Relaxed structures: Re(0001) on ZrC(110) (rock salt structure)

The metal film is strained to fit the substrate, and the learned potential PET-MAD placed it. DFT then relaxed the substrate's upper half and the film's two nearest planes, with the rest of the film rigid.

The interface (25 C, 48 Re and 25 Zr atoms), relaxed in r2SCAN+rVV10:
98
Lattice="-6.651 4.703 0 -3.3255 -9.406 0 0 0 26.4326" pbc="T T F"
Zr -4.986 -7.053 5.546
C -8.315 -4.703 5.5
C -4.989 -4.703 5.5
C -1.664 -4.703 5.5
Zr -8.311 -2.35 5.546
Zr -4.986 -2.35 5.546
Zr -1.66 -2.35 5.546
C -4.989 0 5.5
C -1.664 0 5.5
Zr -4.986 2.353 5.546
C -6.65 -7.053 7.003
C -3.324 -7.053 7.003
C -6.65 -2.35 7.003
C -3.324 -2.35 7.003
C -6.65 2.353 7.003
Zr -3.324 -9.405 7.051
Zr -6.65 -4.702 7.051
Zr -3.324 -4.702 7.051
Zr -6.65 0.001 7.051
Zr -3.324 0.001 7.051
Zr -4.988 -7.055 8.739
C -8.314 -4.703 8.739
C -4.988 -4.703 8.739
C -1.663 -4.703 8.739
Zr -8.314 -2.352 8.739
Zr -4.988 -2.352 8.739
Zr -1.663 -2.352 8.739
C -4.988 0 8.739
C -1.663 0 8.739
Zr -4.988 2.351 8.739
Zr -6.618 -0.006 10.329
Zr -3.337 -9.393 10.378
C -3.332 -7.039 10.378
Zr -6.681 -4.713 10.374
Zr -3.342 -4.696 10.355
C -6.663 -2.332 10.371
C -3.303 -2.344 10.416
Zr -3.284 -0.004 10.418
C -6.651 2.335 10.359
C -3.349 2.334 10.436
Zr -4.974 -7.04 11.92
Zr -5.016 -2.412 11.877
Zr -8.328 -2.31 11.876
Zr -1.588 -2.346 11.917
Zr -5.059 2.369 11.92
C -4.987 -4.696 11.989
C -1.498 -0.028 12.167
C -8.236 -4.672 12.274
C -1.888 -4.724 12.501
C -5.124 -0.073 12.467
Re -9.781 -4.369 13.598
Re -6.853 -0.075 13.687
Re -5.05 -4.596 13.909
Re -2.271 -0.551 14.095
Re -2.742 -6.027 14.238
Re -7.451 -5.691 14.241
Re -2.572 -3.423 14.268
Re -7.153 -3.034 14.298
Re -4.358 0.988 14.261
Re -4.698 -1.691 14.403
Re -6.642 2.505 14.397
Re -5.21 -7.285 14.536
Re -7.839 -1.483 16.341
Re -0.687 -0.676 16.343
Re -5.921 -5.763 16.446
Re -3.464 -4.643 16.383
Re -8.197 -4.246 16.358
Re -5.633 -3.075 16.412
Re -3.134 -1.889 16.443
Re -5.432 -0.283 16.383
Re -7.607 1.224 16.397
Re -5.083 2.449 16.442
Re -3.651 -7.4 16.451
Re -2.909 0.822 16.474
Re -5.285 -7.24 18.674
Re -2.791 -6.065 18.674
Re -7.502 -5.673 18.674
Re -5.008 -4.497 18.674
Re -9.719 -4.105 18.674
Re -2.514 -3.321 18.674
Re -7.225 -2.929 18.674
Re -4.731 -1.754 18.674
Re -2.236 -0.578 18.674
Re -6.948 -0.186 18.674
Re -4.454 0.99 18.674
Re -6.67 2.558 18.674
Re -3.715 -7.371 20.899
Re -5.932 -5.803 20.899
Re -3.437 -4.628 20.899
Re -8.149 -4.236 20.899
Re -5.654 -3.06 20.899
Re -3.16 -1.884 20.899
Re -7.871 -1.492 20.899
Re -0.666 -0.709 20.899
Re -5.377 -0.317 20.899
Re -2.883 0.859 20.899
Re -7.594 1.251 20.899
Re -5.1 2.427 20.899

The substrate's slab alone (25 C and 25 Zr atoms), relaxed in r2SCAN+rVV10:
50
Lattice="-6.651 4.703 0 -3.3255 -9.406 0 0 0 26.4326" pbc="T T F"
Zr -4.986 -7.053 5.546
C -8.315 -4.703 5.5
C -4.989 -4.703 5.5
C -1.664 -4.703 5.5
Zr -8.311 -2.35 5.546
Zr -4.986 -2.35 5.546
Zr -1.66 -2.35 5.546
C -4.989 0 5.5
C -1.664 0 5.5
Zr -4.986 2.353 5.546
C -6.65 -7.053 7.003
C -3.324 -7.053 7.003
C -6.65 -2.35 7.003
C -3.324 -2.35 7.003
C -6.65 2.353 7.003
Zr -3.324 -9.405 7.051
Zr -6.65 -4.702 7.051
Zr -3.324 -4.702 7.051
Zr -6.65 0.001 7.051
Zr -3.324 0.001 7.051
Zr -4.988 -7.055 8.739
C -8.314 -4.703 8.739
C -4.988 -4.703 8.739
C -1.663 -4.703 8.739
Zr -8.314 -2.352 8.739
Zr -4.988 -2.352 8.739
Zr -1.663 -2.352 8.739
C -4.988 0 8.739
C -1.663 0 8.739
Zr -4.988 2.351 8.739
Zr -3.325 -9.405 10.425
Zr -6.65 -4.702 10.425
Zr -3.325 -4.702 10.425
Zr -6.65 0.001 10.425
Zr -3.325 0.001 10.425
C -6.649 -7.053 10.473
C -3.324 -7.053 10.473
C -6.649 -2.35 10.473
C -3.324 -2.35 10.473
C -6.649 2.353 10.473
Zr -4.985 -7.054 11.93
Zr -8.311 -2.351 11.93
Zr -4.985 -2.351 11.93
Zr -1.66 -2.351 11.93
Zr -4.985 2.352 11.93
C -8.315 -4.702 11.975
C -4.989 -4.702 11.975
C -1.664 -4.702 11.975
C -4.989 0.001 11.975
C -1.664 0.001 11.975

The strained film alone (48 Re atoms), relaxed in r2SCAN+rVV10:
48
Lattice="-6.651 4.703 0 -3.3255 -9.406 0 0 0 26.4326" pbc="T T F"
Re -5.355 -7.382 14.329
Re -2.861 -6.206 14.329
Re -7.572 -5.814 14.329
Re -5.078 -4.639 14.329
Re -9.789 -4.247 14.329
Re -2.584 -3.463 14.329
Re -7.295 -3.071 14.329
Re -4.801 -1.895 14.329
Re -2.307 -0.72 14.329
Re -7.018 -0.328 14.329
Re -4.524 0.848 14.329
Re -6.741 2.416 14.329
Re -3.783 -7.508 16.427
Re -6 -5.94 16.427
Re -3.506 -4.765 16.427
Re -8.217 -4.373 16.427
Re -5.723 -3.197 16.427
Re -3.229 -2.021 16.427
Re -7.94 -1.629 16.427
Re -0.735 -0.845 16.427
Re -5.446 -0.454 16.427
Re -2.952 0.722 16.427
Re -7.663 1.114 16.427
Re -5.169 2.29 16.427
Re -5.352 -7.388 18.723
Re -2.858 -6.212 18.723
Re -7.569 -5.82 18.723
Re -5.075 -4.644 18.723
Re -9.786 -4.253 18.723
Re -2.581 -3.469 18.723
Re -7.292 -3.077 18.723
Re -4.798 -1.901 18.723
Re -2.304 -0.725 18.723
Re -7.015 -0.333 18.723
Re -4.521 0.842 18.723
Re -6.738 2.41 18.723
Re -3.782 -7.519 20.948
Re -5.999 -5.951 20.948
Re -3.505 -4.775 20.948
Re -8.216 -4.383 20.948
Re -5.722 -3.207 20.948
Re -3.228 -2.032 20.948
Re -7.939 -1.64 20.948
Re -0.734 -0.856 20.948
Re -5.445 -0.464 20.948
Re -2.951 0.712 20.948
Re -7.662 1.104 20.948
Re -5.168 2.279 20.948
